Relaxed crystal structures

Li5AlB2 (P3m1), relaxed in PBE:
{"group": "P3m1", "cell": {"a": 2.987, "c": 15.649}, "sites": [["B", "1b", "1/3", "2/3", 0], ["B", "1c", "2/3", "1/3", 0], ["Li", "1a", 0, 0, 0.0937], ["Li", "1b", "1/3", "2/3", 0.2742], ["Al", "1c", "2/3", "1/3", 0.4197], ["Li", "1a", 0, 0, 0.5671], ["Li", "1b", "1/3", "2/3", 0.7273], ["Li", "1a", 0, 0, 0.9066]]}

Li3C (R-3m), relaxed in r2SCAN:
{"group": "R-3m", "cell": {"a": 3.911, "c": 21.412}, "sites": [["Li", "6c", 0, 0, 0.074], ["Li", "6c", 0, 0, 0.1984], ["Li", "6c", 0, 0, 0.3706], ["C", "6c", 0, 0, 0.4687]]}

Li3C (C2/m), relaxed in r2SCAN:
{"group": "C2/m", "cell": {"a": 11.584, "b": 3.187, "c": 7.372, "beta": 120.1}, "sites": [["C", "4i", 0.9939, 0, 0.0824], ["Li", "4i", 0.6393, 0, 0.1522], ["Li", "4i", 0.4079, 0, 0.2158], ["Li", "4i", 0.1133, 0, 0.4289]]}

LiZrCu2 (Fm-3m), relaxed in r2SCAN:
{"group": "Fm-3m", "cell": {"a": 6.218}, "sites": [["Zr", "4a", 0, 0, 0], ["Li", "4b", 0.5, 0.5, 0.5], ["Cu", "8c", 0.25, 0.25, 0.25]]}

LiScCuZn (F-43m), relaxed in PBE:
{"group": "F-43m", "cell": {"a": 6.372}, "sites": [["Sc", "4a", 0, 0, 0], ["Li", "4b", 0.5, 0.5, 0.5], ["Cu", "4c", 0.25, 0.25, 0.25], ["Zn", "4d", 0.75, 0.75, 0.75]]}

LiTi2H5 (P3m1), relaxed in PBE:
{"group": "P3m1", "cell": {"a": 3.035, "c": 8.06}, "sites": [["Ti", "1a", 0, 0, 0], ["Ti", "1b", "1/3", "2/3", 0.3358], ["Li", "1c", "2/3", "1/3", 0.697], ["H", "1a", 0, 0, 0.2532], ["H", "1a", 0, 0, 0.7661], ["H", "1b", "1/3", "2/3", 0.0945], ["H", "1c", "2/3", "1/3", 0.9253], ["H", "1c", "2/3", "1/3", 0.4443]]}

Li2BeB (P21/m), relaxed in PBE:
{"group": "P2_1/m", "cell": {"a": 3.702, "b": 3.009, "c": 9.228, "beta": 94.96}, "sites": [["B", "2e", 0.8847, 0.25, -0.016], ["Be", "2e", 0.363, 0.25, 0.9312], ["Li", "2e", 0.192, 0.25, 0.2077], ["Li", "2e", 0.2735, 0.25, 0.5971]]}

Li2BeB (P21/m), relaxed in r2SCAN:
{"group": "P2_1/m", "cell": {"a": 3.697, "b": 3.011, "c": 9.443, "beta": 95.01}, "sites": [["B", "2e", 0.8844, 0.25, 0.9842], ["Be", "2e", 0.3627, 0.25, 0.9335], ["Li", "2e", 0.1898, 0.25, 0.2038], ["Li", "2e", 0.2741, 0.25, 0.5982]]}

Li2BeB (P-3m1), relaxed in PBE:
{"group": "P-3m1", "cell": {"a": 2.928, "c": 14.334}, "sites": [["B", "2d", "1/3", "2/3", 0.0016], ["Be", "2c", 0, 0, 0.0851], ["Li", "2d", "1/3", "2/3", 0.2315], ["Li", "2d", "1/3", "2/3", 0.5871]]}

Li5La3 (P4/mmm), relaxed in r2SCAN:
{"group": "P4/mmm", "cell": {"a": 3.657, "c": 16.204}, "sites": [["La", "1a", 0, 0, 0], ["La", "2h", 0.5, 0.5, 0.1585], ["Li", "2g", 0, 0, 0.3063], ["Li", "2h", 0.5, 0.5, 0.3993], ["Li", "1b", 0, 0, 0.5]]}

Li5Sc3 (P4/mmm), relaxed in r2SCAN:
{"group": "P4/mmm", "cell": {"a": 3.344, "c": 15.927}, "sites": [["Sc", "1a", 0, 0, 0], ["Sc", "2h", 0.5, 0.5, 0.1387], ["Li", "2g", 0, 0, 0.2727], ["Li", "2h", 0.5, 0.5, 0.3832], ["Li", "1b", 0, 0, 0.5]]}

Li5La2Y (P4/mmm), relaxed in r2SCAN:
{"group": "P4/mmm", "cell": {"a": 3.671, "c": 16.227}, "sites": [["Y", "1a", 0, 0, 0], ["La", "2h", 0.5, 0.5, 0.1605], ["Li", "2g", 0, 0, 0.3069], ["Li", "2h", 0.5, 0.5, 0.3989], ["Li", "1b", 0, 0, 0.5]]}

Li4La3Cu (P4/mmm), relaxed in r2SCAN:
{"group": "P4/mmm", "cell": {"a": 3.503, "c": 15.916}, "sites": [["La", "1a", 0, 0, 0], ["La", "2h", 0.5, 0.5, 0.1697], ["Li", "2g", 0, 0, 0.3307], ["Li", "2h", 0.5, 0.5, 0.4218], ["Cu", "1b", 0, 0, 0.5]]}

NaLi4La3 (P4/mmm), relaxed in r2SCAN:
{"group": "P4/mmm", "cell": {"a": 3.704, "c": 16.891}, "sites": [["La", "1a", 0, 0, 0], ["La", "2h", 0.5, 0.5, 0.1504], ["Li", "2g", 0, 0, 0.2882], ["Li", "2h", 0.5, 0.5, 0.3732], ["Na", "1b", 0, 0, 0.5]]}
